Relaxed structures from a DFT study of a free-standing (010) film of 6 cation layers cut from antipolar orthorhombic (Pbca) HfO2; indexed on a 10.0 × 5.2 × 5.0 Å cell, with 2 H2O taken up on each face per 50 Å² cell

They can include metastable forms, forms that only their symmetry keeps from distorting, and reference structures, such as a clean host or a free molecule. Many lattices were held, and may come from another functional. Learned potentials proposed many of the starting structures, and made any amorphous part.

A film (8 H, 24 Hf and 52 O atoms), relaxed in r2SCAN+rVV10:
84
Lattice="5.0416 0 0 0 9.9764 0 0 0 30.3" pbc="T T F"
H 4.176 0.876 7.007
H 3.333 5.858 7.001
H 0.855 3.914 7.056
H 1.611 8.889 7.072
O 4.847 0.312 7.408
O 2.662 5.296 7.407
O 0.174 4.458 7.479
O 2.296 9.442 7.477
O 2.311 2.455 7.744
O 0.167 7.449 7.745
Hf 3.605 3.721 8.582
Hf 3.908 8.71 8.581
Hf 1.313 1.073 8.741
Hf 1.16 6.062 8.742
O 4.636 2.148 9.337
O 2.881 7.135 9.335
O 4.938 4.822 9.937
O 2.577 9.81 9.937
O 2.431 4.722 9.98
O 0.043 9.71 9.98
O 1.996 2.167 10.505
O 0.48 7.154 10.506
Hf 3.799 1.151 11.043
Hf 3.718 6.139 11.043
Hf 1.171 3.817 11.417
Hf 1.304 8.805 11.418
O 4.374 2.906 11.912
O 3.142 7.895 11.912
O 0.038 0.234 12.464
O 2.438 5.221 12.464
O 2.556 0.26 12.618
O 4.961 5.248 12.618
O 1.839 2.903 13.18
O 0.637 7.891 13.181
Hf 3.715 3.848 13.667
Hf 3.802 8.836 13.667
Hf 1.236 1.154 14.032
Hf 1.239 6.142 14.032
O 4.381 2.104 14.499
O 3.136 7.092 14.499
O 5.009 4.763 15.103
O 2.508 9.752 15.103
O 2.489 4.763 15.198
O 5.029 9.751 15.198
O 1.861 2.104 15.802
O 0.615 7.092 15.802
Hf 3.758 1.154 16.269
Hf 3.76 6.142 16.269
Hf 1.194 3.848 16.634
Hf 1.281 8.836 16.634
O 4.36 2.903 17.12
O 3.158 7.891 17.121
O 0.036 0.259 17.683
O 2.44 5.248 17.682
O 2.559 0.233 17.836
O 4.959 5.221 17.837
O 1.854 2.906 18.389
O 0.622 7.894 18.389
Hf 3.692 3.816 18.883
Hf 3.825 8.805 18.884
Hf 1.278 1.15 19.257
Hf 1.197 6.138 19.258
O 4.517 2.166 19.795
O 3 7.154 19.795
O 4.953 4.721 20.321
O 2.564 9.71 20.321
O 2.419 4.821 20.364
O 0.057 9.809 20.364
O 2.116 2.148 20.964
O 0.36 7.135 20.965
Hf 3.835 1.073 21.56
Hf 3.681 6.061 21.56
Hf 1.086 3.721 21.72
Hf 1.389 8.709 21.72
O 4.831 2.456 22.556
O 2.687 7.447 22.556
O 2.697 4.456 22.823
O 4.819 9.442 22.823
O 2.329 0.31 22.893
O 0.144 5.297 22.894
H 3.38 3.908 23.238
H 4.135 8.892 23.233
H 1.658 0.873 23.296
H 0.814 5.859 23.299

A film (8 H, 24 Hf and 52 O atoms), relaxed in r2SCAN+rVV10:
84
Lattice="5.0416 0 0 0 9.9764 0 0 0 30.5" pbc="T T F"
H 1.851 4.594 7.038
H 4.474 5.154 6.984
H 4.139 0.972 7.298
H 1.573 8.779 7.425
O 4.817 0.36 7.617
O 2.435 5.118 7.603
O 4.957 4.672 7.667
O 2.276 9.417 7.665
O 2.422 2.363 7.929
O 0.282 7.558 7.977
Hf 3.903 8.729 8.754
Hf 1.329 1.065 8.91
Hf 3.551 3.707 8.876
Hf 1.138 6.088 8.98
O 2.955 7.086 9.475
O 4.7 2.17 9.563
O 2.583 9.813 10.14
O 2.446 4.782 10.24
O 4.973 4.792 10.163
O 0.05 9.705 10.186
O 2.09 2.231 10.653
O 0.527 7.146 10.753
Hf 3.83 1.154 11.235
Hf 3.751 6.148 11.27
Hf 1.201 3.821 11.644
Hf 1.319 8.825 11.63
O 4.416 2.897 12.141
O 3.162 7.902 12.108
O 0.06 0.243 12.676
O 2.472 5.225 12.7
O 2.577 0.267 12.822
O 4.992 5.25 12.835
O 1.875 2.896 13.392
O 0.659 7.901 13.4
Hf 3.746 3.85 13.885
Hf 3.824 8.844 13.876
Hf 1.261 1.156 14.248
Hf 1.268 6.151 14.249
O 4.413 2.107 14.722
O 3.164 7.1 14.712
O 5.038 4.769 15.319
O 2.532 9.757 15.315
O 2.517 4.768 15.417
O 0.009 9.752 15.412
O 1.888 2.108 16.017
O 0.644 7.095 16.022
Hf 3.783 1.159 16.486
Hf 3.787 6.147 16.486
Hf 1.222 3.853 16.851
Hf 1.306 8.841 16.85
O 4.387 2.907 17.338
O 3.184 7.896 17.336
O 0.062 0.265 17.899
O 2.467 5.253 17.901
O 2.584 0.237 18.053
O 4.985 5.227 18.053
O 1.881 2.911 18.605
O 0.648 7.9 18.606
Hf 3.719 3.822 19.1
Hf 3.852 8.81 19.1
Hf 1.305 1.156 19.474
Hf 1.224 6.144 19.475
O 4.544 2.172 20.012
O 3.028 7.16 20.013
O 4.98 4.727 20.538
O 2.592 9.716 20.538
O 2.446 4.827 20.582
O 0.084 9.815 20.581
O 2.142 2.153 21.182
O 0.388 7.141 21.182
Hf 3.862 1.08 21.777
Hf 3.709 6.067 21.777
Hf 1.113 3.728 21.937
Hf 1.417 8.716 21.937
O 4.857 2.465 22.773
O 2.714 7.452 22.773
O 2.725 4.462 23.04
O 4.848 9.451 23.04
O 2.358 0.315 23.111
O 0.172 5.304 23.112
H 1.688 0.878 23.516
H 3.408 3.914 23.455
H 0.843 5.867 23.514
H 4.165 8.903 23.455

A film (8 H, 24 Hf and 52 O atoms), relaxed in r2SCAN+rVV10:
84
Lattice="5.0416 0 0 0 9.9764 0 0 0 30.3" pbc="T T F"
H 4.194 0.862 6.999
H 3.35 5.851 6.999
H 0.873 3.899 7.059
H 1.63 8.887 7.06
O 4.865 0.3 7.404
O 2.679 5.288 7.403
O 0.19 4.447 7.474
O 2.313 9.435 7.474
O 2.323 2.448 7.741
O 0.18 7.437 7.741
Hf 3.62 3.712 8.577
Hf 3.924 8.7 8.578
Hf 1.328 1.064 8.738
Hf 1.175 6.052 8.738
O 4.649 2.138 9.333
O 2.895 7.126 9.333
O 4.953 4.812 9.933
O 2.591 9.8 9.933
O 2.445 4.712 9.977
O 0.057 9.701 9.977
O 2.009 2.157 10.502
O 0.493 7.145 10.502
Hf 3.812 1.141 11.04
Hf 3.732 6.129 11.04
Hf 1.184 3.807 11.414
Hf 1.318 8.795 11.414
O 4.388 2.897 11.909
O 3.156 7.885 11.909
O 0.051 0.224 12.462
O 2.451 5.212 12.461
O 2.569 0.25 12.616
O 4.974 5.239 12.615
O 1.852 2.893 13.178
O 0.65 7.881 13.178
Hf 3.728 3.838 13.664
Hf 3.815 8.827 13.664
Hf 1.249 1.144 14.029
Hf 1.252 6.133 14.029
O 4.394 2.094 14.497
O 3.149 7.082 14.496
O 5.022 4.754 15.101
O 2.52 9.742 15.101
O 2.502 4.754 15.196
O 5.041 9.742 15.196
O 1.872 2.094 15.8
O 0.628 7.082 15.8
Hf 3.77 1.145 16.267
Hf 3.772 6.133 16.267
Hf 1.207 3.839 16.632
Hf 1.293 8.827 16.633
O 4.372 2.893 17.119
O 3.17 7.882 17.119
O 0.047 0.251 17.681
O 2.452 5.239 17.681
O 2.57 0.224 17.835
O 4.971 5.212 17.835
O 1.866 2.897 18.387
O 0.634 7.886 18.388
Hf 3.704 3.807 18.882
Hf 3.837 8.796 18.882
Hf 1.29 1.141 19.257
Hf 1.209 6.13 19.256
O 4.529 2.158 19.795
O 3.014 7.144 19.793
O 4.964 4.713 20.32
O 2.576 9.701 20.321
O 2.43 4.812 20.363
O 0.068 9.801 20.364
O 2.127 2.139 20.963
O 0.374 7.126 20.965
Hf 3.846 1.065 21.56
Hf 3.693 6.054 21.558
Hf 1.097 3.713 21.718
Hf 1.4 8.702 21.721
O 4.844 2.448 22.556
O 2.702 7.441 22.554
O 2.706 4.45 22.823
O 4.83 9.435 22.825
O 2.34 0.303 22.893
O 0.154 5.288 22.893
H 3.39 3.904 23.24
H 4.145 8.883 23.231
H 1.668 0.868 23.295
H 0.823 5.849 23.301
